Relaxed surfaces of Al2CS (P-3m1)

Miller indices refer to the conventional cell with roughly a = 3.4 Å, c = 12.2 Å. A slab's termination, or an adsorbate's site, needn't be the most stable one. Unless it was free, the lattice is the bulk crystal's, which may come from another functional.

A (0001) slab (4 Al, 2 C and 2 S atoms), relaxed in r2SCAN:
8
Lattice="3.4984 0 0 -1.7492 3.0297 0 0 0 22.3551" pbc="T T F"
S 1.749 1.01 6.96
Al 0 2.02 8.037
C 0 2.02 9.958
Al 1.749 1.01 10.29
Al 0 2.02 12.065
C 1.749 1.01 12.397
Al 1.749 1.01 14.318
S 0 2.02 15.395
